Relaxed structures: P42/nmc ZrO2(001) on P3121 Te(10-10)

6 cells of ZrO2(001) on 3 of Te(10-10), with [100] along [1-21-3]; the film is strained by +4.9% and −2.0% in the plane and +0.0% along its normal. The learned potential PET-MAD placed the film on the substrate, for up to three pairs of terminations. DFT then relaxed up to 6 Å on each side of the interface, with the rest of the substrate held and the rest of the film rigid, and the same atoms of each slab alone.

The strained slab of P42/nmc ZrO2(001) alone (84 O and 42 Zr atoms), relaxed in r2SCAN+rVV10:
126
Lattice="4.4666 5.9503 0 -8.9331 5.9503 0 0 0 30.72" pbc="T T F"
O 0.166 1.518 6.648
O -3.119 2.61 6.604
O 2.397 4.494 6.649
O -6.382 4.733 6.566
O -0.886 5.585 6.604
O -4.149 7.708 6.566
Zr -2.092 4.094 7.447
Zr -5.24 6.127 7.403
Zr 0.141 7.069 7.447
Zr -3.007 9.102 7.403
Zr 1.366 3.029 7.528
Zr 3.599 6.005 7.528
O -3.514 5.346 8.189
O -1.281 8.321 8.189
O -6.446 7.481 8.355
O -4.214 10.456 8.354
O -0.374 3.542 8.481
O 1.86 6.518 8.482
O -0.023 1.014 9.327
O -2.77 3.231 9.294
O 2.209 3.99 9.327
O -5.814 5.21 9.269
O -0.536 6.205 9.293
O -3.58 8.186 9.269
Zr -4.095 4.515 10.195
Zr -7.124 6.475 10.212
Zr -1.861 7.49 10.194
Zr -4.891 9.45 10.212
Zr -1.111 2.501 10.261
Zr 1.122 5.477 10.261
O -2.97 5.959 11.098
O -0.737 8.934 11.098
O -0.017 3.969 11.216
O 2.216 6.944 11.216
O -5.956 7.907 11.16
O -3.723 10.882 11.16
O 0.408 1.504 11.8
O -2.606 3.503 11.817
O 2.64 4.479 11.8
O -5.548 5.456 11.809
O -0.372 6.478 11.816
O -3.314 8.431 11.81
Zr 1.502 2.997 12.773
Zr -1.476 4.981 12.773
Zr 3.735 5.973 12.773
Zr -4.453 6.964 12.773
Zr 0.758 7.956 12.773
Zr -2.22 9.939 12.773
O 0.015 3.992 13.81
O -2.963 5.975 13.81
O 2.248 6.967 13.81
O -5.94 7.958 13.81
O -0.729 8.95 13.81
O -3.707 10.934 13.81
O 0.388 1.513 14.37
O -2.59 3.497 14.37
O 2.621 4.488 14.37
O -5.568 5.48 14.37
O -0.357 6.472 14.37
O -3.335 8.455 14.37
Zr -1.105 2.501 15.407
Zr -4.083 4.484 15.407
Zr 1.128 5.476 15.407
Zr -7.06 6.468 15.407
Zr -1.849 7.46 15.407
Zr -4.827 9.443 15.407
O 0.014 3.988 16.398
O -2.964 5.972 16.398
O 2.247 6.963 16.398
O -5.941 7.955 16.398
O -0.73 8.947 16.398
O -3.708 10.93 16.398
O 0.386 1.51 16.981
O -2.592 3.494 16.981
O 2.619 4.485 16.981
O -5.57 5.477 16.981
O -0.359 6.469 16.981
O -3.337 8.452 16.981
Zr 1.502 2.997 17.973
Zr -1.476 4.981 17.973
Zr 3.735 5.973 17.973
Zr -4.453 6.964 17.973
Zr 0.758 7.956 17.973
Zr -2.22 9.939 17.973
O 0.022 4.002 18.977
O -2.956 5.985 18.977
O 2.255 6.977 18.977
O -5.934 7.969 18.977
O -0.723 8.96 18.977
O -3.7 10.944 18.977
O 0.385 1.516 19.625
O -2.593 3.499 19.625
O 2.618 4.491 19.625
O -5.57 5.483 19.625
O -0.359 6.474 19.625
O -3.337 8.458 19.625
Zr -1.125 2.484 20.63
Zr -4.102 4.467 20.63
Zr 1.109 5.459 20.63
Zr -7.08 6.451 20.63
Zr -1.869 7.442 20.63
Zr -4.847 9.426 20.63
O 0.009 3.965 21.546
O -2.968 5.948 21.546
O 2.243 6.94 21.546
O -5.946 7.932 21.546
O -0.735 8.923 21.546
O -3.713 10.907 21.546
O 0.389 1.483 22.333
O -2.589 3.466 22.333
O 2.622 4.458 22.333
O -5.566 5.449 22.333
O -0.356 6.441 22.333
O -3.333 8.425 22.333
Zr 1.504 2.971 23.208
Zr -1.473 4.954 23.208
Zr 3.738 5.946 23.208
Zr -4.451 6.938 23.208
Zr 0.76 7.929 23.208
Zr -2.218 9.913 23.208
O 0.014 3.963 24.163
O -2.964 5.947 24.163
O 2.248 6.938 24.163
O -5.941 7.93 24.163
O -0.73 8.922 24.163
O -3.708 10.905 24.163
